Relaxed structures from a DFT study of cyclo[CH2CH2CH2CH2CH2] adsorbed on Ni-terminated δ-Ni2Si(100) (axes b < a < c)

They can include metastable forms and reference structures, such as a clean host or a free molecule. Learned potentials proposed many of the starting structures, and made any amorphous part.

A slab (C5H10Ni48Si24), relaxed in rev-vdW-DF2 with the first 32 atoms held:
87
Lattice="10.2355 0 0 -0.551 10.2207 0 0 0 25" pbc="T T F"
Ni 0.311 1.679 6
Ni 7.85 4.234 6
Ni 5.154 6.789 6
Ni 2.457 9.344 6
Ni 4.737 0.949 6.646
Ni 2.041 3.504 6.646
Ni 9.58 6.059 6.646
Ni 6.883 8.614 6.646
Si 9.008 0.055 6.872
Si 6.311 2.61 6.872
Si 3.615 5.165 6.872
Si 0.918 7.72 6.872
Si 2.542 1.332 7.232
Si -0.155 3.887 7.232
Si 7.384 6.443 7.232
Si 4.687 8.998 7.232
Ni 8.507 2.226 7.459
Ni 5.81 4.782 7.459
Ni 3.114 7.337 7.459
Ni 0.417 9.892 7.459
Ni 6.777 0.401 8.104
Ni 4.081 2.956 8.104
Ni 1.384 5.511 8.104
Ni 8.923 8.067 8.104
Ni 0.762 2.154 8.508
Ni 8.3 4.709 8.508
Ni 5.604 7.264 8.508
Ni 2.907 9.819 8.508
Ni 9.268 0.329 9.154
Ni 6.571 2.884 9.154
Ni 3.874 5.439 9.154
Ni 1.178 7.994 9.154
Si 4.997 1.223 9.32
Si 2.298 3.782 9.343
Si 9.84 6.333 9.349
Si 7.146 8.886 9.341
Si 8.731 2.462 9.788
Si 6.032 5.018 9.789
Si 3.338 7.572 9.792
Si 0.64 10.128 9.791
Ni 2.774 1.581 9.908
Ni 0.077 4.133 9.928
Ni 7.617 6.687 9.928
Ni 4.922 9.242 9.911
Ni 1.8 5.953 10.54
Ni 9.341 8.505 10.539
Ni 7.192 0.832 10.554
Ni 4.489 3.395 10.555
Ni 0.35 1.717 11.044
Ni 7.885 4.272 11.044
Ni 5.189 6.827 11.046
Ni 2.489 9.377 11.051
Ni 4.709 0.917 11.541
Ni 2.02 3.482 11.574
Ni 9.556 6.034 11.578
Ni 6.86 8.589 11.572
Si 2.518 1.312 12.221
Ni 8.482 2.195 12.213
Si 6.243 2.538 12.211
Ni 5.779 4.753 12.218
Ni 3.084 7.3 12.224
Si 4.667 8.975 12.229
Ni 0.383 9.859 12.222
Si -0.172 3.868 12.257
Si 3.542 5.084 12.304
Si 7.365 6.423 12.257
Si 0.847 7.644 12.293
Si 8.382 10.197 12.287
Ni 6.727 0.364 12.911
Ni 4.047 2.898 12.916
Ni 1.341 5.467 12.907
Ni 8.88 8.022 12.904
H 6.368 0.485 14.711
H 4.234 2.29 14.691
H 3.266 0.194 14.884
H 4.424 8.888 15.553
C 3.737 0.486 15.837
C 6.18 0.492 15.828
C 4.259 1.941 15.767
H 6.338 2.697 15.784
C 4.423 9.822 16.134
C 5.724 1.896 16.222
H 7.121 0.166 16.292
H 3.646 2.663 16.322
H 2.966 0.374 16.613
H 4.448 9.543 17.2
H 5.778 1.997 17.32

A slab (C5H10Ni48Si24), relaxed in rev-vdW-DF2 with the first 32 atoms held:
87
Lattice="10.2355 0 0 -0.551 10.2207 0 0 0 25" pbc="T T F"
Ni 0.311 1.679 6
Ni 7.85 4.234 6
Ni 5.154 6.789 6
Ni 2.457 9.344 6
Ni 4.737 0.949 6.646
Ni 2.041 3.504 6.646
Ni 9.58 6.059 6.646
Ni 6.883 8.614 6.646
Si 9.008 0.055 6.872
Si 6.311 2.61 6.872
Si 3.615 5.165 6.872
Si 0.918 7.72 6.872
Si 2.542 1.332 7.232
Si -0.155 3.887 7.232
Si 7.384 6.443 7.232
Si 4.687 8.998 7.232
Ni 8.507 2.226 7.459
Ni 5.81 4.782 7.459
Ni 3.114 7.337 7.459
Ni 0.417 9.892 7.459
Ni 6.777 0.401 8.104
Ni 4.081 2.956 8.104
Ni 1.384 5.511 8.104
Ni 8.923 8.067 8.104
Ni 0.762 2.154 8.508
Ni 8.3 4.709 8.508
Ni 5.604 7.264 8.508
Ni 2.907 9.819 8.508
Ni 9.268 0.329 9.154
Ni 6.571 2.884 9.154
Ni 3.874 5.439 9.154
Ni 1.178 7.994 9.154
Si 5 1.221 9.344
Si 2.3 3.777 9.325
Si 9.837 6.336 9.341
Si 7.143 8.889 9.348
Si 8.73 2.463 9.791
Si 6.036 5.018 9.786
Si 3.337 7.575 9.787
Si 0.642 10.128 9.79
Ni 2.776 1.576 9.917
Ni 0.077 4.135 9.913
Ni 7.616 6.689 9.929
Ni 4.921 9.243 9.929
Ni 7.196 0.841 10.539
Ni 9.339 8.509 10.539
Ni 4.498 3.388 10.552
Ni 1.792 5.952 10.554
Ni 0.342 1.712 11.049
Ni 7.89 4.274 11.044
Ni 5.191 6.83 11.042
Ni 2.494 9.387 11.045
Ni 2.01 3.47 11.547
Ni 4.715 0.927 11.575
Ni 9.558 6.036 11.572
Ni 6.86 8.591 11.579
Si 2.523 1.312 12.242
Ni 8.473 2.196 12.221
Si -0.175 3.867 12.235
Ni 5.786 4.753 12.208
Si 3.546 5.094 12.189
Ni 3.086 7.313 12.213
Ni 0.388 9.857 12.22
Si 6.237 2.535 12.291
Si 7.368 6.424 12.259
Si 0.846 7.642 12.287
Si 4.67 8.981 12.259
Si 8.387 10.202 12.289
Ni 6.737 0.359 12.905
Ni 4.032 2.924 12.913
Ni 1.352 5.461 12.911
Ni 8.882 8.024 12.903
H 3.811 3.249 14.745
H 1.57 5.25 14.715
H 1.487 2.819 15.162
H 4.379 5.424 15.239
C 3.496 3.502 15.8
C 1.539 4.933 15.803
C 1.96 3.468 15.914
C 3.936 4.951 16.13
H 0.519 5.144 16.153
H 2.673 6.764 16.279
H 3.986 2.741 16.423
C 2.645 5.694 16.532
H 1.667 3.087 16.907
H 4.699 4.983 16.92
H 2.475 5.614 17.619

A slab (C5H10Ni48Si24), relaxed in rev-vdW-DF2 with the first 32 atoms held:
87
Lattice="10.2355 0 0 -0.551 10.2207 0 0 0 25" pbc="T T F"
Ni 0.311 1.679 6
Ni 7.85 4.234 6
Ni 5.154 6.789 6
Ni 2.457 9.344 6
Ni 4.737 0.949 6.646
Ni 2.041 3.504 6.646
Ni 9.58 6.059 6.646
Ni 6.883 8.614 6.646
Si 9.008 0.055 6.872
Si 6.311 2.61 6.872
Si 3.615 5.165 6.872
Si 0.918 7.72 6.872
Si 2.542 1.332 7.232
Si -0.155 3.887 7.232
Si 7.384 6.443 7.232
Si 4.687 8.998 7.232
Ni 8.507 2.226 7.459
Ni 5.81 4.782 7.459
Ni 3.114 7.337 7.459
Ni 0.417 9.892 7.459
Ni 6.777 0.401 8.104
Ni 4.081 2.956 8.104
Ni 1.384 5.511 8.104
Ni 8.923 8.067 8.104
Ni 0.762 2.154 8.508
Ni 8.3 4.709 8.508
Ni 5.604 7.264 8.508
Ni 2.907 9.819 8.508
Ni 9.268 0.329 9.154
Ni 6.571 2.884 9.154
Ni 3.874 5.439 9.154
Ni 1.178 7.994 9.154
Si 4.997 1.223 9.321
Si 2.298 3.781 9.342
Si 9.84 6.334 9.349
Si 7.147 8.886 9.342
Si 8.731 2.461 9.789
Si 6.034 5.018 9.788
Si 3.338 7.573 9.791
Si 0.64 10.128 9.791
Ni 2.773 1.579 9.912
Ni 0.077 4.133 9.928
Ni 7.617 6.687 9.928
Ni 4.923 9.243 9.908
Ni 1.8 5.953 10.539
Ni 9.342 8.505 10.54
Ni 7.194 0.833 10.555
Ni 4.489 3.394 10.554
Ni 0.348 1.717 11.046
Ni 7.887 4.271 11.044
Ni 5.19 6.829 11.044
Ni 2.488 9.378 11.05
Ni 4.708 0.918 11.542
Ni 2.017 3.479 11.572
Ni 9.556 6.034 11.578
Ni 6.863 8.591 11.573
Si 2.521 1.31 12.233
Ni 8.48 2.194 12.218
Si 6.243 2.537 12.21
Ni 5.781 4.755 12.212
Ni 3.083 7.301 12.222
Si 4.668 8.972 12.221
Ni 0.382 9.86 12.223
Si -0.173 3.867 12.258
Si 3.541 5.086 12.286
Si 7.365 6.424 12.257
Si 0.846 7.645 12.292
Si 8.381 10.198 12.302
Ni 6.722 0.363 12.915
Ni 4.048 2.904 12.912
Ni 1.342 5.467 12.904
Ni 8.882 8.021 12.906
H 6.143 0.475 14.702
H 4.205 2.598 14.72
H 3.465 9.817 14.847
H 2.453 1.192 15.702
H 6.468 2.637 15.688
C 4.317 -0.001 15.827
C 5.768 0.539 15.767
C 4.272 2.432 15.838
C 3.431 1.209 16.206
C 5.703 2.018 16.18
H 3.943 3.373 16.301
H 5.934 10.174 16.358
H 3.667 9.398 16.55
H 3.241 1.222 17.292
H 5.851 2.11 17.269

A slab (C5H10Ni48Si24), relaxed in rev-vdW-DF2 with the first 32 atoms held:
87
Lattice="10.2355 0 0 -0.551 10.2207 0 0 0 25" pbc="T T F"
Ni 0.311 1.679 6
Ni 7.85 4.234 6
Ni 5.154 6.789 6
Ni 2.457 9.344 6
Ni 4.737 0.949 6.646
Ni 2.041 3.504 6.646
Ni 9.58 6.059 6.646
Ni 6.883 8.614 6.646
Si 9.008 0.055 6.872
Si 6.311 2.61 6.872
Si 3.615 5.165 6.872
Si 0.918 7.72 6.872
Si 2.542 1.332 7.232
Si -0.155 3.887 7.232
Si 7.384 6.443 7.232
Si 4.687 8.998 7.232
Ni 8.507 2.226 7.459
Ni 5.81 4.782 7.459
Ni 3.114 7.337 7.459
Ni 0.417 9.892 7.459
Ni 6.777 0.401 8.104
Ni 4.081 2.956 8.104
Ni 1.384 5.511 8.104
Ni 8.923 8.067 8.104
Ni 0.762 2.154 8.508
Ni 8.3 4.709 8.508
Ni 5.604 7.264 8.508
Ni 2.907 9.819 8.508
Ni 9.268 0.329 9.154
Ni 6.571 2.884 9.154
Ni 3.874 5.439 9.154
Ni 1.178 7.994 9.154
Si 4.997 1.223 9.349
Si 2.304 3.776 9.344
Si 9.838 6.332 9.321
Si 7.14 8.891 9.344
Si 8.732 2.462 9.79
Si 6.034 5.019 9.79
Si 3.341 7.573 9.785
Si 0.641 10.132 9.785
Ni 2.776 1.578 9.93
Ni 0.08 4.132 9.916
Ni 7.615 6.69 9.916
Ni 4.92 9.245 9.93
Ni 7.194 0.843 10.539
Ni 4.5 3.396 10.539
Ni 1.804 5.942 10.552
Ni 9.33 8.509 10.552
Ni 0.349 1.722 11.044
Ni 7.881 4.266 11.049
Ni 5.195 6.829 11.044
Ni 2.496 9.385 11.041
Ni 9.547 6.025 11.542
Ni 4.716 0.926 11.579
Ni 2.018 3.483 11.576
Ni 6.863 8.59 11.576
Ni 8.479 2.191 12.221
Si -0.175 3.868 12.241
Ni 5.777 4.752 12.221
Si 7.366 6.421 12.243
Ni 3.093 7.309 12.21
Si 0.853 7.651 12.165
Ni 0.391 9.869 12.209
Si 2.525 1.317 12.26
Si 6.242 2.537 12.288
Si 3.54 5.09 12.291
Si 4.673 8.98 12.26
Si 8.386 10.197 12.29
Ni 6.738 0.36 12.905
Ni 4.041 2.914 12.905
Ni 1.331 5.482 12.909
Ni 8.897 8.013 12.91
H 0.989 5.848 14.684
H 9.287 7.716 14.694
H 0.796 9.178 15.311
H 2.51 7.521 15.447
H 9.041 5.531 15.712
C 0.963 6.006 15.805
C 9.495 7.693 15.806
C 1.68 7.323 16.14
C 0.586 8.426 16.086
H 1.423 5.113 16.248
C 9.737 6.232 16.196
H 8.618 8.151 16.282
H 0.526 8.961 17.045
H 2.112 7.26 17.151
H 9.626 6.116 17.289

A slab (C5H10Ni48Si24), relaxed in rev-vdW-DF2 with the first 32 atoms held:
87
Lattice="10.2355 0 0 -0.551 10.2207 0 0 0 25" pbc="T T F"
Ni 0.311 1.679 6
Ni 7.85 4.234 6
Ni 5.154 6.789 6
Ni 2.457 9.344 6
Ni 4.737 0.949 6.646
Ni 2.041 3.504 6.646
Ni 9.58 6.059 6.646
Ni 6.883 8.614 6.646
Si 9.008 0.055 6.872
Si 6.311 2.61 6.872
Si 3.615 5.165 6.872
Si 0.918 7.72 6.872
Si 2.542 1.332 7.232
Si -0.155 3.887 7.232
Si 7.384 6.443 7.232
Si 4.687 8.998 7.232
Ni 8.507 2.226 7.459
Ni 5.81 4.782 7.459
Ni 3.114 7.337 7.459
Ni 0.417 9.892 7.459
Ni 6.777 0.401 8.104
Ni 4.081 2.956 8.104
Ni 1.384 5.511 8.104
Ni 8.923 8.067 8.104
Ni 0.762 2.154 8.508
Ni 8.3 4.709 8.508
Ni 5.604 7.264 8.508
Ni 2.907 9.819 8.508
Ni 9.268 0.329 9.154
Ni 6.571 2.884 9.154
Ni 3.874 5.439 9.154
Ni 1.178 7.994 9.154
Si 4.997 1.223 9.32
Si 2.298 3.783 9.342
Si 9.84 6.334 9.349
Si 7.147 8.886 9.342
Si 8.731 2.462 9.788
Si 6.033 5.018 9.789
Si 3.338 7.572 9.791
Si 0.64 10.128 9.791
Ni 2.774 1.581 9.907
Ni 0.077 4.133 9.928
Ni 7.617 6.687 9.928
Ni 4.922 9.242 9.91
Ni 1.8 5.953 10.54
Ni 9.341 8.505 10.539
Ni 7.192 0.832 10.555
Ni 4.489 3.395 10.555
Ni 0.349 1.717 11.044
Ni 7.885 4.272 11.044
Ni 5.189 6.828 11.045
Ni 2.488 9.377 11.051
Ni 4.708 0.917 11.54
Ni 2.019 3.482 11.573
Ni 9.556 6.034 11.578
Ni 6.86 8.589 11.572
Si 2.518 1.312 12.22
Ni 8.482 2.195 12.213
Si 6.243 2.538 12.209
Ni 5.779 4.754 12.217
Ni 3.083 7.3 12.224
Si 4.667 8.975 12.227
Ni 0.383 9.859 12.223
Si -0.172 3.868 12.257
Si 3.541 5.085 12.302
Si 7.365 6.423 12.257
Si 0.846 7.644 12.292
Si 8.382 10.197 12.291
Ni 6.726 0.365 12.911
Ni 4.047 2.899 12.914
Ni 1.341 5.467 12.906
Ni 8.88 8.021 12.904
H 6.293 0.507 14.697
H 4.219 2.299 14.682
H 3.121 0.268 14.957
H 4.305 8.937 15.489
C 6.111 0.498 15.815
C 4.224 1.984 15.769
H 6.316 2.7 15.803
C 3.662 0.548 15.875
C 4.335 9.846 16.109
C 5.685 1.906 16.229
H 7.044 0.145 16.273
H 3.629 2.74 16.298
H 2.939 0.468 16.7
H 4.374 9.519 17.161
H 5.735 1.991 17.329
